Relaxed point defects in Li2SiTe2Se (Cmc21)

Each is one defect in a periodic cell, named by the atoms that it adds and removes. Nearby atoms may have rearranged, and its site needn't be the most stable one. Unless it was free, the lattice is the bulk crystal's, which may come from another functional.

One Se vacancy (Li16Se7Si8Te16, charge +2), relaxed in r2SCAN:
47
Lattice="0 -7.5286 6.5014 0 -7.5286 -6.5014 13.5077 0 0" pbc="T T T"
Se 6.76 -6.533 -4.073
Te 8.8 -9.871 -3.955
Se 0.007 -9.958 -3.906
Te 4.689 -9.864 -3.948
Si 13.49 -5.041 -3.868
Li 4.802 -4.93 -3.652
Li 8.694 -4.911 -3.601
Te 2.127 -6.051 -3.539
Te 11.349 -6.051 -3.532
Li 2.25 -8.857 -3.257
Li 11.254 -8.869 -3.291
Si 6.748 -8.736 -3.238
Se 0.012 -12.443 -0.915
Se 6.749 -8.707 -0.831
Te 8.803 -5.371 -0.785
Te 4.719 -5.35 -0.812
Te 2.079 -1.65 -0.833
Te 11.444 -1.648 -0.813
Se 6.755 -1.059 -0.823
Te 2.118 -9.11 -0.552
Te 11.381 -9.127 -0.587
Te 4.682 -12.786 -0.53
Te 8.836 -12.785 -0.532
Li 2.137 -6.356 -0.392
Li 11.374 -6.389 -0.364
Li 4.742 -2.613 -0.2
Li 8.765 -2.618 -0.213
Li 2.199 -13.909 -0.061
Si 13.503 -10.244 -0.079
Li 11.328 -13.894 -0.05
Li 4.707 -10.082 0.011
Li 8.792 -10.082 0.011
Si 6.75 -6.5 -0.043
Si 6.761 -13.98 0.076
Si 0.015 -2.033 0.317
Se 13.495 -10.326 2.29
Te 11.418 -5.752 2.342
Te 2.088 -5.748 2.323
Se 6.741 -6.41 2.372
Te 4.653 -9.71 2.747
Te 8.851 -9.702 2.743
Li 2.092 -8.544 2.666
Li 11.424 -8.54 2.739
Li 4.685 -4.998 3.228
Li 8.807 -5.003 3.224
Si 0.002 -4.793 3.155
Si 6.75 -8.553 3.302

One Se vacancy (Li16Se7Si8Te16, charge -2), loosely relaxed in r2SCAN:
47
Lattice="0 -7.5286 6.5014 0 -7.5286 -6.5014 13.5077 0 0" pbc="T T T"
Se 6.779 -6.478 -4.133
Se 0.019 -10.208 -3.958
Te 4.648 -9.758 -4.023
Te 8.825 -9.795 -4.027
Li 11.517 -8.765 -3.507
Li 1.98 -8.706 -3.466
Te 11.548 -5.763 -3.483
Te 1.975 -5.734 -3.516
Li 4.673 -4.986 -3.506
Li 8.871 -4.97 -3.462
Si 6.747 -8.704 -3.309
Si 0.003 -4.246 -2.941
Se 6.758 -8.682 -0.891
Se 6.742 -1.116 -0.894
Te 11.371 -9.018 -0.782
Te 8.899 -12.905 -0.655
Se 0.004 -12.4 -0.746
Te 2.107 -8.975 -0.748
Te 4.679 -5.378 -0.748
Te 8.827 -5.36 -0.707
Te 4.641 -12.871 -0.632
Si 0.014 -3.476 -0.587
Te 1.955 -1.721 -0.644
Te 11.553 -1.745 -0.63
Li 11.578 -6.232 -0.367
Li 1.899 -6.176 -0.332
Li 4.557 -2.59 -0.345
Li 8.929 -2.571 -0.34
Li 4.616 -10.079 -0.193
Li 8.876 -10.12 -0.195
Si 13.499 -10.114 -0.137
Si 6.766 -13.982 -0.018
Si 6.75 -6.457 -0.029
Li 1.998 -14.001 0.187
Li 11.532 -14.018 0.213
Se 13.486 -9.887 2.181
Se 6.74 -6.436 2.382
Te 2.028 -5.969 2.52
Te 11.496 -5.964 2.497
Te 4.657 -9.761 2.562
Te 8.834 -9.748 2.553
Li 4.566 -4.983 3.088
Li 8.939 -5.017 3.061
Li 2.065 -8.627 3.209
Si 6.742 -8.637 3.209
Li 11.425 -8.612 3.231
Si 0.007 -4.744 3.329

One Se vacancy (Li16Se7Si8Te16, charge +1, atomic moments summing to 0.5 μB), loosely relaxed in r2SCAN:
47
Lattice="0 -7.5286 6.5014 0 -7.5286 -6.5014 13.5077 0 0" pbc="T T T"
Si 0 -4.978 -4.267
Se 0.004 -9.799 -4.12
Se 6.758 -6.548 -4.075
Te 8.821 -9.884 -3.952
Te 4.677 -9.885 -3.946
Li 4.742 -5.018 -3.59
Li 8.778 -5.018 -3.586
Si 6.751 -8.762 -3.258
Li 2.211 -8.736 -3.334
Li 11.298 -8.75 -3.337
Te 2.066 -5.911 -3.313
Te 11.447 -5.928 -3.314
Te 2.101 -1.38 -0.942
Te 11.405 -1.401 -0.946
Se 6.753 -8.747 -0.836
Te 4.708 -5.429 -0.756
Te 8.801 -5.428 -0.753
Se 6.749 -1.119 -0.799
Te 11.385 -9.305 -0.652
Te 4.694 -12.822 -0.581
Te 8.827 -12.831 -0.584
Te 2.111 -9.28 -0.645
Li 2.065 -6.518 -0.528
Li 11.431 -6.542 -0.527
Li 4.643 -2.635 -0.218
Li 8.851 -2.635 -0.221
Se 0.006 -12.611 -0.125
Li 4.712 -10.131 0.027
Li 8.783 -10.144 0.032
Si 6.754 -6.545 -0.022
Si 6.758 -14.014 0.064
Si 13.506 -10.266 0.121
Si 0.001 -1.751 0.156
Li 11.14 -13.955 0.39
Li 2.378 -13.938 0.394
Te 2.094 -5.656 2.101
Te 11.406 -5.654 2.098
Se 13.505 -10.187 2.443
Se 6.751 -6.488 2.399
Li 2.132 -8.445 2.587
Li 11.372 -8.441 2.598
Te 4.647 -9.783 2.767
Te 8.852 -9.782 2.766
Si 13.504 -4.654 2.924
Li 4.654 -5.06 3.155
Li 8.849 -5.058 3.154
Si 6.749 -8.635 3.323

One Se vacancy (Li16Se7Si8Te16, charge -1, atomic moments summing to 0.5 μB), loosely relaxed in r2SCAN:
47
Lattice="0 -7.5286 6.5014 0 -7.5286 -6.5014 13.5077 0 0" pbc="T T T"
Se 6.779 -6.486 -4.116
Te 4.667 -9.784 -3.989
Te 8.815 -9.813 -3.982
Li 11.52 -8.787 -3.628
Li 1.982 -8.739 -3.583
Li 4.701 -4.976 -3.512
Li 8.835 -4.957 -3.448
Si 6.748 -8.693 -3.282
Te 1.962 -5.696 -3.33
Te 11.553 -5.726 -3.308
Si 13.503 -4.209 -2.792
Te 2.106 -9.178 -0.854
Te 11.38 -9.219 -0.888
Se 6.752 -8.66 -0.873
Se 6.746 -1.134 -0.878
Se 0.01 -12.466 -0.835
Te 4.699 -5.365 -0.748
Te 8.815 -5.36 -0.703
Te 4.647 -12.874 -0.599
Te 8.888 -12.901 -0.63
Te 2.022 -1.477 -0.626
Te 11.479 -1.485 -0.609
Si 0.002 -3.011 -0.497
Li 11.388 -6.491 -0.44
Li 2.112 -6.443 -0.433
Li 4.57 -2.58 -0.301
Li 8.919 -2.569 -0.291
Li 4.675 -10.107 -0.16
Li 8.817 -10.14 -0.176
Si 13.501 -10.216 -0.13
Si 6.767 -14.008 0.004
Si 6.75 -6.446 0.002
Li 2.031 -13.836 0.286
Li 11.497 -13.836 0.305
Se 13.487 -9.914 2.228
Se 0.019 -2.758 2.328
Se 6.738 -6.442 2.411
Te 2.062 -5.974 2.373
Te 11.465 -5.966 2.363
Te 4.653 -9.762 2.581
Te 8.834 -9.753 2.562
Li 2.095 -8.603 3.149
Li 4.582 -5.005 3.127
Li 8.918 -5.035 3.095
Si 6.742 -8.642 3.226
Li 11.386 -8.589 3.17
Si 0.01 -4.847 3.204

One Li vacancy (Li15Se8Si8Te16, charge -1), loosely relaxed in r2SCAN:
47
Lattice="0 -7.5286 6.5014 0 -7.5286 -6.5014 13.5077 0 0" pbc="T T T"
Se 0.024 -10.153 -4.115
Se 6.685 -6.445 -4.11
Te 2.081 -6.012 -4.025
Te 4.642 -9.781 -3.935
Te 8.817 -9.753 -3.948
Te 11.45 -5.98 -3.842
Li 11.439 -8.729 -3.376
Li 8.817 -5.003 -3.414
Li 2.096 -8.685 -3.268
Si 6.722 -8.652 -3.269
Li 4.589 -5.039 -3.231
Si 0.058 -4.858 -3.217
Se 0.009 -12.35 -0.867
Se 6.76 -8.659 -0.87
Se 0.252 -4.83 -0.854
Te 4.689 -12.792 -0.786
Te 2.092 -1.445 -0.755
Se 6.709 -1.1 -0.846
Te 8.83 -5.328 -0.665
Te 11.461 -1.564 -0.709
Te 8.843 -12.867 -0.634
Te 11.417 -9.068 -0.632
Te 2.004 -8.848 -0.536
Te 4.57 -5.478 -0.524
Li 2.091 -13.789 -0.256
Li 8.838 -10.112 -0.156
Li 4.56 -10.025 -0.219
Li 11.618 -6.295 -0.211
Li 4.587 -2.661 -0.225
Li 8.838 -2.564 -0.207
Li 11.478 -13.882 -0.094
Si 6.715 -13.947 -0.017
Si 0.029 -10.165 0.015
Si 6.747 -6.451 -0.014
Si 0.066 -2.648 -0.031
Se 0.025 -10.201 2.411
Se 6.793 -6.492 2.397
Te 2.019 -5.927 2.424
Te 4.707 -9.847 2.59
Te 8.847 -9.79 2.612
Te 11.415 -5.933 2.551
Li 2.107 -8.66 2.939
Li 4.632 -5.045 2.92
Li 11.46 -8.696 3.038
Li 8.834 -4.967 3.115
Si 0.013 -4.834 3.231
Si 6.756 -8.672 3.255

One Si vacancy (Li16Se8Si7Te16, charge -4), relaxed in r2SCAN:
47
Lattice="0 -7.5286 6.5014 0 -7.5286 -6.5014 13.5077 0 0" pbc="T T T"
Se 6.765 -6.661 -4.162
Te 4.681 -9.992 -4.019
Te 8.8 -10.016 -4.017
Se 0.004 -10.07 -3.913
Li 4.602 -5.204 -3.873
Li 8.929 -5.188 -3.884
Li 2.227 -8.575 -3.477
Li 11.27 -8.604 -3.513
Te 2.071 -5.903 -3.529
Te 11.442 -5.934 -3.523
Si 6.746 -8.879 -3.284
Te 4.607 -5.52 -1.031
Te 8.901 -5.512 -1.033
Se 6.747 -8.722 -0.894
Se 6.76 -1.212 -0.852
Se 0.004 -12.283 -0.791
Se 13.489 -4.513 -0.811
Te 2.097 -8.987 -0.705
Te 11.401 -9.001 -0.732
Te 4.682 -12.881 -0.615
Te 8.839 -12.873 -0.6
Li 1.863 -6.167 -0.582
Li 11.63 -6.187 -0.574
Te 2.034 -1.266 -0.51
Te 11.468 -1.262 -0.492
Li 4.461 -2.711 -0.443
Li 9.041 -2.71 -0.421
Li 4.591 -10.05 -0.09
Li 8.903 -10.041 -0.107
Si 6.756 -6.371 -0.14
Si 6.76 -14.082 -0.01
Si 13.499 -10.016 0.137
Si -0.001 -2.578 0.176
Li 2.039 -13.704 0.359
Li 11.486 -13.7 0.36
Se 13.494 -10.129 2.343
Se 6.755 -6.522 2.387
Te 2.032 -5.923 2.458
Te 11.473 -5.927 2.468
Te 4.639 -9.835 2.685
Te 8.87 -9.823 2.662
Li 4.628 -5.151 3.144
Li 1.878 -8.667 3.152
Si 6.755 -8.697 3.246
Li 11.62 -8.659 3.176
Li 8.879 -5.165 3.16
Si 0 -4.769 3.324

One Si vacancy (Li16Se8Si7Te16, charge -3, atomic moments summing to 0.5 μB), loosely relaxed in r2SCAN:
47
Lattice="0 -7.5286 6.5014 0 -7.5286 -6.5014 13.5077 0 0" pbc="T T T"
Se 6.764 -6.574 -4.138
Te 4.687 -9.923 -4.046
Te 8.817 -9.934 -4.028
Se 13.505 -10.099 -3.931
Li 4.408 -5.197 -3.788
Li 9.107 -5.189 -3.76
Te 1.718 -6.066 -3.619
Te 11.786 -6.079 -3.609
Li 2.149 -8.715 -3.455
Li 11.354 -8.724 -3.455
Si 6.751 -8.806 -3.33
Se 6.752 -8.708 -0.919
Te 4.63 -5.434 -0.925
Te 8.864 -5.408 -0.904
Se 6.755 -1.12 -0.896
Se 0.01 -12.286 -0.821
Se 13.483 -4.57 -0.781
Te 2.106 -9.002 -0.704
Te 11.4 -9.02 -0.703
Te 4.659 -12.84 -0.585
Te 8.86 -12.845 -0.593
Te 2.03 -1.327 -0.55
Te 11.47 -1.312 -0.544
Li 1.863 -6.205 -0.449
Li 11.613 -6.225 -0.442
Li 4.516 -2.625 -0.435
Li 8.982 -2.604 -0.396
Si 6.749 -6.432 -0.161
Li 4.595 -10.04 -0.094
Li 8.904 -10.049 -0.107
Si 6.761 -14.008 0.002
Si 0.004 -10.034 0.128
Li 1.95 -13.762 0.234
Li 11.57 -13.749 0.24
Si 13.5 -2.609 0.164
Se 0.007 -10.154 2.332
Se 6.751 -6.486 2.312
Te 11.468 -5.952 2.492
Te 2.043 -5.941 2.479
Te 8.878 -9.791 2.645
Te 4.623 -9.795 2.665
Li 1.864 -8.658 3.139
Li 8.894 -5.104 3.141
Si 6.753 -8.683 3.196
Li 11.65 -8.672 3.151
Li 4.614 -5.091 3.151
Si 0.001 -4.793 3.303

One interstitial Se atom (Li16Se9Si8Te16, charge -2), loosely relaxed in r2SCAN:
49
Lattice="0 -7.5286 6.5014 0 -7.5286 -6.5014 13.5077 0 0" pbc="T T T"
Te 4.505 -9.215 -4.275
Te 9.009 -9.166 -4.326
Se 6.74 -6.325 -4.162
Se 0.037 -10.236 -4.09
Te 2.069 -6.082 -3.782
Te 11.448 -6.116 -3.695
Li 4.713 -4.976 -3.518
Li 8.784 -4.995 -3.52
Li 11.485 -8.876 -3.272
Si 6.767 -8.945 -3.167
Li 2.048 -8.81 -3.217
Si 0.008 -4.898 -3.169
Se 6.807 -11.039 -2.261
Se 13.481 -12.469 -0.832
Se 6.768 -8.365 -0.841
Se 0.03 -4.903 -0.776
Te 2.028 -1.499 -0.757
Te 4.537 -13.209 -0.74
Te 8.999 -13.234 -0.72
Te 4.657 -5.116 -0.707
Te 8.834 -5.106 -0.697
Te 11.503 -1.514 -0.7
Te 11.358 -9.189 -0.587
Te 2.093 -9.172 -0.534
Li 8.528 -10.451 -0.389
Li 5.039 -10.44 -0.414
Li 4.642 -2.425 -0.369
Li 8.854 -2.419 -0.413
Li 11.334 -6.351 -0.288
Li 2.186 -6.345 -0.164
Li 2.013 -13.922 0.032
Si 13.474 -10.277 0.021
Si 6.749 -6.239 -0.011
Si 0.028 -2.696 -0.006
Si 6.76 -14.027 0.056
Li 11.479 -13.956 0.121
Se 13.465 -10.249 2.424
Te 4.688 -9.783 2.367
Te 8.816 -9.791 2.395
Se 6.766 -6.412 2.353
Te 11.4 -5.979 2.532
Te 2.123 -5.986 2.604
Li 2.118 -8.776 2.945
Li 11.346 -8.741 3.035
Si 6.747 -8.635 3.117
Li 4.75 -4.497 3.099
Li 8.841 -4.492 3.077
Si -0.001 -4.938 3.219
Se 6.743 -8.685 5.493

One interstitial Se atom (Li16Se9Si8Te16, charge -1, atomic moments summing to 0.6 μB), loosely relaxed in r2SCAN:
49
Lattice="0 -7.5286 6.5014 0 -7.5286 -6.5014 13.5077 0 0" pbc="T T T"
Te 9.075 -8.867 -4.666
Se 13.425 -10.186 -4.117
Se 6.372 -6.572 -4.044
Te 2.01 -5.968 -3.988
Te 11.392 -5.999 -3.797
Te 4.672 -9.832 -3.692
Li 2.061 -8.718 -3.53
Li 4.532 -4.848 -3.472
Li 8.551 -5.276 -3.38
Si 6.989 -8.947 -3.175
Li 11.427 -8.733 -3.217
Si 13.482 -4.841 -3.227
Se 7.925 -11.132 -2.484
Se 6.323 -1.257 -0.909
Se 13.43 -12.326 -0.832
Se 7.063 -8.557 -0.811
Se 13.492 -4.851 -0.814
Li 8.696 -2.33 -0.822
Te 11.535 -1.442 -0.835
Te 4.64 -12.843 -0.675
Te 1.937 -8.978 -0.728
Te 4.616 -5.411 -0.691
Te 8.783 -13.413 -0.631
Li 4.842 -10.027 -0.61
Te 8.757 -5.115 -0.569
Te 2.121 -1.557 -0.599
Te 11.255 -9.089 -0.498
Li 2.046 -13.806 -0.298
Li 11.318 -6.283 -0.15
Li 8.795 -10.53 -0.124
Li 11.517 -13.864 0.008
Si 13.433 -10.143 0.018
Si 6.738 -6.434 0.045
Li 2.058 -6.312 0.038
Si 13.503 -2.648 -0.014
Si 6.543 -14.163 0.144
Li 4.501 -2.808 0.139
Li 9.371 -4.12 2.043
Te 4.474 -9.692 2.251
Se 13.459 -10.17 2.418
Se 7.025 -6.623 2.373
Te 11.351 -5.959 2.643
Te 8.598 -10.058 2.696
Te 2.092 -5.898 2.75
Li 11.199 -8.807 2.786
Si 6.525 -8.752 3.194
Li 2.027 -8.674 3.156
Si 13.458 -4.858 3.254
Li 5.704 -4.718 3.437

One interstitial Te atom (Li16Se8Si8Te17, charge -2), loosely relaxed in r2SCAN:
49
Lattice="0 -7.5286 6.5014 0 -7.5286 -6.5014 13.5077 0 0" pbc="T T T"
Se 6.385 -6.678 -4.054
Se 0.01 -10.187 -4.039
Te 8.946 -9.734 -3.924
Li 8.318 -4.873 -3.946
Te 11.579 -6.045 -3.842
Te 2.306 -5.92 -3.769
Te 4.845 -10.134 -3.65
Li 2.302 -8.806 -3.546
Li 11.452 -8.747 -3.2
Si 0.131 -4.902 -3.207
Li 4.58 -4.287 -3.239
Si 6.833 -8.709 -3.117
Li 4.102 -11.106 -1.098
Te 8.979 -5.213 -1.053
Se 13.461 -12.394 -0.842
Se 6.671 -8.461 -0.771
Se 0.131 -4.886 -0.806
Te 11.55 -1.551 -0.773
Se 7.018 -1.026 -0.829
Te 2.128 -9.149 -0.703
Te 11.389 -9.091 -0.473
Te 4.86 -5.051 -0.522
Te 8.937 -12.962 -0.4
Te 2.15 -1.479 -0.432
Li 2.322 -6.339 -0.263
Li 11.455 -6.27 -0.255
Li 8.978 -2.558 -0.24
Li 11.478 -13.948 -0.074
Si 7.007 -6.269 -0.056
Li 2.007 -13.757 0.028
Si 0.015 -10.186 0.007
Si 6.487 -13.712 0.087
Li 8.296 -10.315 0.102
Si 0.053 -2.688 0.062
Li 4.926 -2.302 0.059
Te 5.827 -11.398 0.95
Se 7.252 -6.223 2.342
Se 0.101 -10.237 2.422
Te 4.629 -8.797 2.37
Te 1.887 -6.129 2.516
Te 11.313 -5.911 2.534
Li 4.772 -5.48 2.546
Te 8.895 -9.649 2.65
Li 11.486 -8.678 2.92
Si 13.421 -4.876 3.234
Si 6.877 -8.377 3.339
Li 2.065 -8.751 3.378
Li 9.035 -4.752 3.497
Te 4.345 -6.305 5.196

One interstitial Te atom (Li16Se8Si8Te17, charge -1, atomic moments summing to 0.6 μB), loosely relaxed in r2SCAN:
49
Lattice="0 -7.5286 6.5014 0 -7.5286 -6.5014 13.5077 0 0" pbc="T T T"
Se 13.49 -10.207 -4.045
Se 6.457 -6.545 -4.042
Te 11.554 -6.054 -3.92
Te 4.779 -9.959 -3.752
Te 8.915 -9.672 -3.84
Li 8.635 -5.026 -3.832
Te 2.232 -5.992 -3.726
Li 2.178 -8.8 -3.463
Li 11.46 -8.715 -3.169
Si 0.077 -4.91 -3.199
Li 4.674 -4.641 -3.248
Si 6.791 -8.63 -3.119
Li 3.923 -11.076 -1.323
Te 9.036 -5.242 -0.963
Se 0.059 -12.393 -0.846
Se 6.585 -8.384 -0.789
Se 0.068 -4.879 -0.803
Te 11.518 -1.542 -0.761
Se 7.128 -1.005 -0.786
Te 2.115 -9.095 -0.647
Te 11.387 -9.141 -0.464
Te 4.896 -4.986 -0.485
Te 2.116 -1.513 -0.482
Te 8.907 -12.83 -0.39
Li 2.308 -6.268 -0.4
Li 11.496 -13.896 -0.186
Li 11.467 -6.342 -0.122
Li 9.039 -2.608 -0.094
Li 4.932 -2.239 -0.059
Li 2.082 -13.819 0.05
Si 0.029 -10.191 0.022
Si 7.016 -6.235 -0.025
Si 6.579 -13.777 0.058
Li 8.13 -10.261 0.073
Si 0.02 -2.682 0.053
Te 5.567 -11.342 0.801
Se 0.09 -10.26 2.434
Se 7.215 -6.245 2.38
Te 1.951 -6.088 2.455
Li 4.819 -5.23 2.483
Te 8.868 -9.746 2.611
Te 4.692 -9.089 2.591
Te 11.363 -5.966 2.636
Li 11.464 -8.763 2.917
Si 13.477 -4.885 3.25
Li 1.972 -8.704 3.335
Si 6.961 -8.408 3.374
Li 9.035 -4.738 3.467
Te 4.438 -6.276 5.105

Se in place of one Li atom (Li15Se9Si8Te16, charge +1), loosely relaxed in r2SCAN:
48
Lattice="0 -7.5286 6.5014 0 -7.5286 -6.5014 13.5077 0 0" pbc="T T T"
Se 0.032 -10.215 -4.11
Te 8.721 -9.733 -4.127
Se 6.551 -6.436 -4.143
Te 11.499 -5.96 -4.06
Te 4.59 -9.788 -3.746
Li 11.354 -8.747 -3.696
Te 2.134 -5.827 -3.675
Li 2.069 -8.6 -3.552
Li 8.787 -5.136 -3.592
Si 6.712 -8.62 -3.277
Si 13.461 -4.762 -3.272
Li 4.707 -4.813 -3.099
Te 4.593 -12.91 -0.951
Se 13.012 -4.513 -0.955
Se 0.256 -12.423 -0.94
Te 11.36 -9.258 -0.893
Se 6.88 -8.596 -0.898
Se 6.731 -1.114 -0.874
Te 9.039 -5.393 -0.807
Te 2.078 -9.119 -0.666
Te 2.109 -1.445 -0.615
Te 8.717 -12.778 -0.547
Li 8.884 -2.627 -0.455
Te 11.389 -1.234 -0.454
Te 4.803 -5.36 -0.422
Li 11.473 -13.579 -0.35
Li 4.935 -10.203 -0.307
Si 13.416 -10.257 -0.054
Li 11.501 -6.601 -0.068
Si 6.63 -13.98 -0.045
Li 8.812 -10.073 0.016
Se 1.194 -6.765 -0.011
Si 6.972 -6.411 -0.005
Li 4.695 -2.594 -0.012
Si 13.462 -2.454 -0.002
Li 2.245 -13.834 0.146
Se 13.451 -10.123 2.33
Te 4.75 -9.751 2.444
Se 7.046 -6.485 2.393
Te 2.017 -6.134 2.405
Te 11.341 -5.998 2.634
Li 4.879 -5.051 2.561
Te 8.89 -9.873 2.737
Li 2.167 -8.926 3.154
Si 6.813 -8.649 3.24
Si 13.43 -4.884 3.185
Li 11.372 -8.721 3.289
Li 8.855 -4.794 3.265

Se in place of one Li atom (Li15Se9Si8Te16, charge -1), relaxed in r2SCAN:
48
Lattice="0 -7.5286 6.5014 0 -7.5286 -6.5014 13.5077 0 0" pbc="T T T"
Se 13.338 -10.041 -4.149
Te 4.74 -9.855 -4.062
Se 6.685 -6.5 -4.107
Te 2.125 -5.873 -4.078
Li 2.093 -8.643 -4.01
Te 8.867 -9.809 -3.859
Te 11.492 -5.894 -3.821
Li 8.808 -5.015 -3.549
Si 6.746 -8.696 -3.264
Li 11.367 -8.6 -3.255
Si 0.101 -4.777 -3.2
Li 4.625 -5.095 -3.14
Te 2.351 -9.583 -1.267
Se 6.776 -8.665 -0.87
Te 11.367 -1.515 -0.858
Se 6.813 -1.157 -0.853
Te 4.725 -12.892 -0.827
Se 13.142 -12.136 -0.793
Te 8.792 -5.323 -0.779
Se 0.285 -4.718 -0.833
Te 8.859 -12.878 -0.547
Te 11.531 -8.785 -0.528
Te 2.014 -1.288 -0.541
Li 1.823 -13.526 -0.394
Te 4.544 -5.488 -0.429
Li 4.591 -2.618 -0.431
Li 8.969 -10.047 -0.324
Li 11.615 -6.06 -0.262
Li 8.901 -2.618 -0.111
Si 6.74 -14.011 -0.014
Li 11.436 -13.923 -0.044
Li 4.802 -10.222 -0.034
Si 6.752 -6.449 -0.013
Si 13.447 -2.554 -0.047
Si 0.226 -9.761 0.122
Se 1.639 -7.758 0.587
Se 6.843 -6.526 2.395
Se 0.163 -10.113 2.491
Te 8.869 -9.819 2.497
Te 11.334 -5.856 2.489
Te 4.709 -9.883 2.709
Li 11.479 -8.642 2.836
Te 1.905 -5.748 2.787
Li 4.702 -5.086 2.796
Li 2.185 -8.583 3.103
Si 6.821 -8.713 3.246
Li 8.82 -5.006 3.236
Si 13.284 -4.656 3.388

Se in place of one Si atom (Li16Se9Si7Te16, charge +2), relaxed in r2SCAN:
48
Lattice="0 -7.5286 6.5014 0 -7.5286 -6.5014 13.5077 0 0" pbc="T T T"
Te 10.913 -5.595 -4.671
Te 2.441 -5.59 -4.56
Li 2.211 -8.503 -4.168
Li 11.259 -8.477 -4.224
Se 6.759 -6.507 -3.805
Te 4.731 -9.889 -3.622
Te 8.812 -9.87 -3.604
Se 0.024 -4.9 -3.37
Li 4.794 -4.892 -3.165
Li 8.714 -4.92 -3.09
Si 6.761 -8.68 -2.956
Te 2.132 -9.01 -1.147
Te 11.392 -8.999 -1.13
Se 0.007 -12.284 -1.027
Li 2.014 -13.956 -0.919
Se 0.028 -5.119 -0.778
Te 11.43 -1.756 -0.77
Te 2.07 -1.708 -0.715
Se 6.764 -8.605 -0.578
Se 6.743 -1.128 -0.63
Te 4.7 -5.244 -0.469
Si 0.013 -10.019 -0.378
Te 8.842 -5.253 -0.407
Te 4.665 -12.806 -0.193
Te 8.845 -12.793 -0.217
Li 2.205 -6.439 -0.157
Li 11.361 -6.431 -0.131
Si 0.001 -2.883 -0.055
Li 4.557 -9.883 0.016
Li 8.97 -9.867 0.035
Li 4.645 -2.552 0.074
Li 8.85 -2.545 0.063
Si 6.758 -6.384 0.224
Si 6.747 -14.092 0.355
Se 13.501 -10.077 1.955
Se 13.48 -2.744 2.269
Te 2.088 -6.103 2.594
Te 11.435 -6.139 2.616
Se 6.742 -6.352 2.655
Te 4.666 -9.712 2.779
Te 8.773 -9.75 2.787
Li 11.452 -8.89 2.991
Li 2.006 -8.838 3.037
Si -0.001 -4.892 3.158
Li 8.956 -5.096 3.272
Si 6.729 -8.563 3.42
Li 4.562 -5.089 3.375
Li 11.524 -6.473 5.587

Se in place of one Si atom (Li16Se9Si7Te16, charge +3, atomic moments summing to 0.6 μB), relaxed in r2SCAN:
48
Lattice="0 -7.5286 6.5014 0 -7.5286 -6.5014 13.5077 0 0" pbc="T T T"
Te 10.92 -5.57 -4.692
Te 2.488 -5.57 -4.609
Li 2.201 -8.466 -4.272
Li 11.249 -8.466 -4.255
Se 6.741 -6.496 -3.762
Te 8.784 -9.865 -3.564
Te 4.674 -9.886 -3.544
Se 0.033 -4.898 -3.448
Li 4.771 -4.927 -3.087
Li 8.729 -4.964 -3.046
Si 6.743 -8.658 -2.897
Te 2.168 -9.017 -1.173
Te 11.42 -8.99 -1.158
Se -0.001 -12.311 -1.066
Li 2.029 -13.946 -0.933
Se 0.03 -5.102 -0.833
Te 11.413 -1.775 -0.797
Te 2.065 -1.696 -0.765
Se 6.74 -1.134 -0.573
Se 6.742 -8.605 -0.529
Si 0.015 -10.07 -0.419
Te 4.707 -5.221 -0.393
Te 8.821 -5.243 -0.355
Te 4.682 -12.8 -0.19
Te 8.83 -12.785 -0.199
Li 2.197 -6.387 -0.21
Li 11.355 -6.39 -0.195
Si 0.002 -2.878 -0.091
Li 4.556 -9.892 0.072
Li 8.986 -9.833 0.062
Li 4.607 -2.516 0.093
Li 8.847 -2.538 0.097
Si 6.753 -6.39 0.283
Si 6.749 -14.09 0.394
Se 0.015 -10.086 1.922
Se 13.49 -2.747 2.238
Te 2.1 -6.101 2.55
Te 11.434 -6.144 2.564
Se 6.754 -6.374 2.711
Te 4.702 -9.758 2.831
Te 8.771 -9.787 2.834
Li 11.458 -8.888 2.94
Li 2.03 -8.844 2.991
Si -0.001 -4.909 3.112
Li 8.964 -5.101 3.271
Li 4.57 -5.12 3.388
Si 6.745 -8.576 3.484
Li 11.486 -6.486 5.544

Se in place of one Si atom (Li16Se9Si7Te16, charge +1, atomic moments summing to 0.6 μB), relaxed in r2SCAN:
48
Lattice="0 -7.5286 6.5014 0 -7.5286 -6.5014 13.5077 0 0" pbc="T T T"
Te 11.193 -5.702 -4.503
Te 2.172 -5.754 -4.376
Li 2.158 -8.593 -4.06
Li 11.308 -8.535 -4.099
Se 6.76 -6.516 -3.878
Te 4.726 -9.892 -3.762
Te 8.795 -9.894 -3.733
Li 4.701 -4.934 -3.312
Li 8.789 -4.937 -3.239
Se 13.485 -4.927 -3.191
Si 6.755 -8.7 -3.049
Te 2.132 -8.906 -1.169
Te 11.392 -8.893 -1.179
Se 0.013 -12.169 -0.954
Li 1.957 -13.968 -0.776
Li 11.585 -14.003 -0.811
Se 6.759 -8.638 -0.666
Te 2.049 -1.762 -0.707
Te 11.455 -1.788 -0.748
Se 6.756 -1.107 -0.716
Te 4.685 -5.279 -0.578
Se 0.003 -5.211 -0.601
Te 8.84 -5.276 -0.528
Si 0.007 -9.866 -0.342
Te 4.651 -12.826 -0.242
Te 8.902 -12.831 -0.236
Li 4.53 -9.915 -0.052
Li 8.991 -9.906 -0.057
Li 4.67 -2.575 -0.051
Li 2.214 -6.424 -0.019
Li 11.311 -6.431 0
Si 13.506 -2.953 -0.007
Li 8.837 -2.566 -0.037
Si 6.753 -6.399 0.128
Si 6.761 -14.049 0.267
Se 13.506 -9.872 1.907
Se 13.482 -2.727 2.319
Se 6.747 -6.343 2.562
Te 4.661 -9.697 2.715
Te 8.807 -9.72 2.712
Te 2.107 -6.068 2.718
Te 11.423 -6.096 2.733
Li 1.997 -8.813 3.046
Li 11.484 -8.849 3.011
Si 0.005 -4.856 3.247
Si 6.741 -8.553 3.346
Li 8.917 -5.065 3.378
Li 4.61 -5.041 3.42
